Relaxed structures: P63mc GaN(11-20) on R-3 MnTiO3(01-12)

1 cell of GaN(11-20) on 1 of MnTiO3(01-12), with [0001] along [2-1-10]; the film is strained by +0.9% and −1.4% in the plane and +0.1% along its normal. The learned potential PET-MAD placed the film on the substrate, for up to three pairs of terminations. DFT then relaxed up to 6 Å on each side of the interface, with the rest of the substrate held and the rest of the film rigid, and the same atoms of each slab alone.

The slab of R-3 MnTiO3(01-12) alone (10 Mn, 30 O and 10 Ti atoms), relaxed in r2SCAN+rVV10:
50
Lattice="5.113 0 0 0 5.5626 0 0 0 30.24" pbc="T T F"
O 4.367 4.11 6.644
O 3.488 1.232 6.736
Mn 2.685 3.129 7.05
Ti 4.895 0.194 7.15
O 1.069 1.783 7.597
O 1.59 4.75 7.733
Ti 2.424 0.683 8.449
Mn 0.052 3.321 8.47
O 3.269 2.635 8.943
O 4.234 5.508 8.855
O 1.831 0.795 10.213
O 0.869 3.552 10.332
Ti 2.561 2.758 10.633
Mn 5.109 5.547 10.669
O 3.556 4.17 11.321
O 4.114 1.631 11.437
Mn 2.557 0.214 12.191
Ti 0 3.06 12.15
O 1.679 2.257 12.436
O 0.68 4.977 12.608
O 4.433 3.175 13.903
O 3.433 0.332 14.075
Mn 2.557 2.375 14.32
Ti 0 5.092 14.361
O 0.999 0.958 15.074
O 1.557 3.981 15.19
Mn 0 2.564 15.944
Ti 2.557 5.41 15.903
O 4.236 4.606 16.189
O 3.237 1.764 16.361
O 1.876 5.525 17.656
O 0.877 2.682 17.828
Ti 2.557 1.879 18.114
Mn 0 4.725 18.073
O 3.563 3.301 18.807
O 4.119 0.763 18.916
Ti 5.111 2.183 19.641
Mn 2.556 4.916 19.636
O 1.684 1.396 19.942
O 0.709 4.1 20.12
O 4.412 2.287 21.357
O 3.445 4.969 21.487
Mn 2.496 1.636 21.851
Ti 0.102 4.21 21.895
O 0.948 0.151 22.585
O 1.5 3.168 22.781
Ti 2.746 4.714 23.192
Mn 4.962 1.747 23.37
O 4.176 3.69 23.608
O 3.24 0.806 23.763

The strained slab of P63mc GaN(11-20) alone (24 Ga and 24 N atoms), relaxed in r2SCAN+rVV10:
48
Lattice="5.113 0 0 0 5.5626 0 0 0 30.72" pbc="T T F"
N 4.828 1.974 6.609
N 2.272 3.849 6.609
Ga 3.021 2.168 6.823
Ga 0.465 3.655 6.823
Ga 0.345 1.04 8.155
N 2.282 1.05 8.197
Ga 2.902 4.783 8.155
N 4.839 4.773 8.196
Ga 2.907 1.992 9.809
N 4.849 1.98 9.789
Ga 0.35 3.831 9.808
N 2.293 3.842 9.789
Ga 0.346 1.056 11.377
N 2.288 1.05 11.383
Ga 2.903 4.767 11.377
N 4.844 4.773 11.382
Ga 2.903 1.986 12.969
N 4.846 1.989 12.968
Ga 0.347 3.837 12.968
N 2.29 3.834 12.969
Ga 0.347 1.056 14.561
N 2.29 1.053 14.562
Ga 2.903 4.767 14.562
N 4.846 4.771 14.561
Ga 2.903 1.986 16.155
N 4.846 1.989 16.154
Ga 0.347 3.837 16.154
N 2.29 3.834 16.155
Ga 0.347 1.056 17.747
N 2.29 1.053 17.748
Ga 2.903 4.767 17.748
N 4.846 4.771 17.747
Ga 2.903 1.986 19.341
N 4.846 1.989 19.34
Ga 0.347 3.837 19.34
N 2.29 3.834 19.341
Ga 0.353 1.049 20.907
N 2.299 1.062 20.936
Ga 2.908 4.773 20.909
N 4.852 4.761 20.936
N 4.844 1.986 22.525
N 2.288 3.833 22.525
Ga 2.906 2.005 22.565
Ga 0.35 3.816 22.564
Ga 0.469 0.86 23.885
Ga 3.025 4.958 23.886
N 2.273 1.072 24.116
N 4.829 4.745 24.116
